Relaxed crystal structures

PrHCl2 (P63/mmc), relaxed in optB86b-vdW:
{"group": "P6_3/mmc", "cell": {"a": 3.948, "c": 12.891}, "sites": [["Pr", "2b", 0, 0, 0.25], ["H", "2c", "1/3", "2/3", 0.25], ["Cl", "4f", "1/3", "2/3", 0.6113]]}

LaHBr2 (P63/mmc), relaxed in optB86b-vdW:
{"group": "P6_3/mmc", "cell": {"a": 4.088, "c": 13.935}, "sites": [["La", "2b", 0, 0, 0.25], ["H", "2c", "1/3", "2/3", 0.25], ["Br", "4f", "1/3", "2/3", 0.61]]}

LaCl2F (P63/mmc), relaxed in optB86b-vdW:
{"group": "P6_3/mmc", "cell": {"a": 4.159, "c": 12.723}, "sites": [["La", "2b", 0, 0, 0.25], ["F", "2c", "1/3", "2/3", 0.25], ["Cl", "4f", "1/3", "2/3", 0.6103]]}

AcCl2F (P63/mmc), relaxed in optB86b-vdW:
{"group": "P6_3/mmc", "cell": {"a": 4.318, "c": 12.655}, "sites": [["Ac", "2b", 0, 0, 0.25], ["F", "2c", "1/3", "2/3", 0.25], ["Cl", "4f", "1/3", "2/3", 0.6081]]}

AcCl2F (P63/mmc), relaxed in optB86b-vdW:
{"group": "P6_3/mmc", "cell": {"a": 4.338, "c": 12.281}, "sites": [["Ac", "2c", "1/3", "2/3", 0.25], ["F", "2b", 0, 0, 0.25], ["Cl", "4f", "1/3", "2/3", 0.6055]]}

AcCl2F (P63/mmc), relaxed in r2SCAN+rVV10:
{"group": "P6_3/mmc", "cell": {"a": 4.34, "c": 12.274}, "sites": [["Ac", "2c", "1/3", "2/3", 0.25], ["F", "2b", 0, 0, 0.25], ["Cl", "4f", "1/3", "2/3", 0.6053]]}

LaF3 (P63/mmc), relaxed in optB86b-vdW:
{"group": "P6_3/mmc", "cell": {"a": 4.158, "c": 7.324}, "sites": [["La", "2c", "1/3", "2/3", 0.25], ["F", "2b", 0, 0, 0.25], ["F", "4f", "1/3", "2/3", 0.5795]]}

YF3 (P63/mmc), relaxed in optB86b-vdW:
{"group": "P6_3/mmc", "cell": {"a": 3.722, "c": 9.369}, "sites": [["Y", "2b", 0, 0, 0.25], ["F", "2c", "1/3", "2/3", 0.25], ["F", "4f", "1/3", "2/3", 0.6151]]}

AcHCl2 (P63/mmc), relaxed in optB86b-vdW:
{"group": "P6_3/mmc", "cell": {"a": 4.227, "c": 12.581}, "sites": [["Ac", "2c", "1/3", "2/3", 0.25], ["H", "2b", 0, 0, 0.25], ["Cl", "4f", "1/3", "2/3", 0.6078]]}

NaHF2 (P63/mmc), relaxed in optB86b-vdW:
{"group": "P6_3/mmc", "cell": {"a": 3.849, "c": 8.79}, "sites": [["Na", "2b", 0, 0, 0.25], ["H", "2c", "1/3", "2/3", 0.25], ["F", "4f", "1/3", "2/3", 0.3783]]}

AcCl2F (P21/m), relaxed in optB86b-vdW:
{"group": "P2_1/m", "cell": {"a": 7.118, "b": 4.272, "c": 6.84, "beta": 111.24}, "sites": [["Ac", "2e", 0.8396, 0.25, 0.1593], ["F", "2e", 0.9684, 0.25, 0.8625], ["Cl", "2e", 0.4045, 0.25, 0.1396], ["Cl", "2e", 0.2122, 0.25, 0.551]]}

AcCl2F (C2/m), relaxed in optB86b-vdW:
{"group": "C2/m", "cell": {"a": 10.603, "b": 4.313, "c": 8.139, "beta": 88.97}, "sites": [["Ac", "4i", 0.2314, 0, 0.7793], ["F", "4i", 0.3208, 0, 0.063], ["Cl", "4i", 0.3589, 0, 0.4405], ["Cl", "4i", 0.9401, 0, 0.7924]]}
